Relaxed structures: Fm-3m Al(111) on Fm-3m PbF2(111)

9 cells of Al(111) on 4 of PbF2(111), with [1-10] along [10-1]; the film is strained by −1.2% and −1.2% in the plane and +1.1% along its normal. The learned potential PET-MAD placed the film on the substrate, for up to three pairs of terminations. DFT then relaxed up to 6 Å on each side of the interface, with the rest of the substrate held and the rest of the film rigid, and the same atoms of each slab alone.

The interface (Al54F48Pb24), relaxed in r2SCAN+rVV10:
126
Lattice="8.335 0 0 -4.1675 7.2183 0 0 0 46.08" pbc="T T F"
F -0.001 0.006 6.583
F 4.166 0.006 6.583
F -2.085 3.616 6.583
F 2.083 3.616 6.583
Pb 2.077 1.208 7.246
Pb 6.245 1.208 7.246
Pb -0.007 4.817 7.246
Pb 4.161 4.817 7.246
F -0.001 2.412 8.172
F 4.167 2.412 8.172
F -2.085 6.021 8.172
F 2.083 6.021 8.172
F 2.085 1.206 9.707
F 6.253 1.206 9.707
F 0.001 4.815 9.707
F 4.169 4.815 9.707
Pb -0.003 2.409 10.633
Pb 4.164 2.409 10.633
Pb -2.087 6.019 10.633
Pb 2.08 6.019 10.633
F 0 0 11.503
F 4.168 0 11.503
F -2.084 3.609 11.503
F 2.084 3.609 11.503
F 0 2.406 13.204
F 4.168 2.406 13.204
F -2.084 6.015 13.204
F 2.084 6.015 13.204
Pb 0 0 14.055
Pb 4.168 0 14.055
Pb -2.084 3.609 14.055
Pb 2.084 3.609 14.055
F 2.084 1.203 14.906
F 6.251 1.203 14.906
F 0 4.812 14.906
F 4.168 4.812 14.906
F 0 0 16.607
F 4.168 0 16.607
F -2.084 3.609 16.607
F 2.084 3.609 16.607
Pb 2.084 1.203 17.458
Pb 6.251 1.203 17.458
Pb 0 4.812 17.458
Pb 4.168 4.812 17.458
F 0 2.406 18.308
F 4.168 2.406 18.308
F -2.084 6.015 18.308
F 2.084 6.015 18.308
F 2.084 1.203 20.01
F 6.251 1.203 20.01
F 0 4.812 20.01
F 4.168 4.812 20.01
Pb 4.167 2.448 20.821
Pb 0.008 2.376 20.912
Pb -2.117 6.035 20.852
Pb 2.117 6.029 20.85
F 4.165 0.06 21.549
F 0.001 0.013 21.556
F 2.111 3.543 21.834
F 6.237 3.55 21.838
F 4.176 2.676 23.385
F -1.762 5.838 23.382
F 1.753 5.817 23.361
F 0.023 2.784 23.521
Pb 4.175 0.099 23.999
Pb -2.051 3.664 24.27
Pb 2.082 3.673 24.301
Pb 4.14 6.866 25.602
F 2.672 1.234 25.687
F 5.705 1.251 25.682
F 0.017 5.555 25.679
F 4.202 3.637 25.87
Al 2.775 1.124 27.479
Al 5.606 1.116 27.473
Al 0.027 5.852 27.464
Al 4.183 3.545 27.643
Al -2.701 5.939 27.924
Al 2.728 5.928 27.933
Al 0.023 1.2 27.959
Al -1.377 3.52 27.999
Al 1.419 3.517 27.976
Al 4.121 0.357 30.12
Al 1.388 0.359 30.208
Al 6.886 0.363 30.186
Al 2.769 2.736 30.216
Al 5.492 2.747 30.22
Al 4.136 5.144 30.2
Al 1.323 5.179 30.209
Al -0.035 2.759 30.266
Al -1.416 5.178 30.25
Al 1.287 1.996 32.527
Al 4.065 1.996 32.527
Al 6.844 1.996 32.527
Al -0.102 4.402 32.527
Al 2.676 4.402 32.527
Al 5.454 4.402 32.527
Al -1.491 6.808 32.527
Al 1.287 6.808 32.527
Al 4.065 6.808 32.527
Al -0.102 1.194 34.85
Al 2.676 1.194 34.85
Al 5.454 1.194 34.85
Al -1.491 3.6 34.85
Al 1.287 3.6 34.85
Al 4.065 3.6 34.85
Al -2.881 6.006 34.85
Al -0.102 6.006 34.85
Al 2.676 6.006 34.85
Al 1.289 0.388 37.165
Al 4.067 0.388 37.165
Al 6.845 0.388 37.165
Al -0.101 2.794 37.165
Al 2.678 2.794 37.165
Al 5.456 2.794 37.165
Al -1.49 5.2 37.165
Al 1.289 5.2 37.165
Al 4.067 5.2 37.165
Al 1.285 1.986 39.501
Al 4.063 1.986 39.501
Al 6.842 1.986 39.501
Al -0.104 4.392 39.501
Al 2.674 4.392 39.501
Al 5.453 4.392 39.501
Al -1.493 6.798 39.501
Al 1.285 6.798 39.501
Al 4.063 6.798 39.501

The strained slab of Fm-3m Al(111) alone (Al54), relaxed in r2SCAN+rVV10:
54
Lattice="8.335 0 0 -4.1675 7.2183 0 0 0 25.6" pbc="T T F"
Al 0.051 1.142 6.971
Al 2.83 1.142 6.971
Al 5.608 1.142 6.971
Al -1.338 3.548 6.971
Al 1.44 3.548 6.971
Al 4.219 3.548 6.971
Al -2.727 5.954 6.971
Al 0.051 5.954 6.971
Al 2.829 5.954 6.971
Al 1.419 0.352 9.329
Al 4.198 0.352 9.329
Al 6.976 0.352 9.329
Al 0.03 2.758 9.329
Al 2.808 2.758 9.329
Al 5.587 2.758 9.329
Al -1.359 5.164 9.329
Al 1.419 5.164 9.329
Al 4.198 5.164 9.329
Al 1.393 1.97 11.639
Al 4.172 1.97 11.639
Al 6.95 1.97 11.639
Al 0.004 4.376 11.639
Al 2.783 4.376 11.639
Al 5.561 4.376 11.639
Al -1.385 6.782 11.639
Al 1.393 6.782 11.639
Al 4.172 6.782 11.639
Al 0.004 1.168 13.962
Al 2.783 1.168 13.962
Al 5.561 1.168 13.962
Al -1.385 3.574 13.962
Al 1.393 3.574 13.962
Al 4.172 3.574 13.962
Al -2.774 5.98 13.962
Al 0.004 5.98 13.962
Al 2.783 5.98 13.962
Al 1.395 0.362 16.278
Al 4.173 0.362 16.278
Al 6.952 0.362 16.278
Al 0.006 2.768 16.278
Al 2.784 2.768 16.278
Al 5.563 2.768 16.278
Al -1.383 5.174 16.278
Al 1.395 5.174 16.278
Al 4.174 5.174 16.278
Al 1.392 1.96 18.613
Al 4.17 1.96 18.613
Al 6.948 1.96 18.613
Al 0.002 4.366 18.613
Al 2.781 4.366 18.613
Al 5.559 4.366 18.613
Al -1.387 6.772 18.613
Al 1.392 6.772 18.613
Al 4.17 6.772 18.613
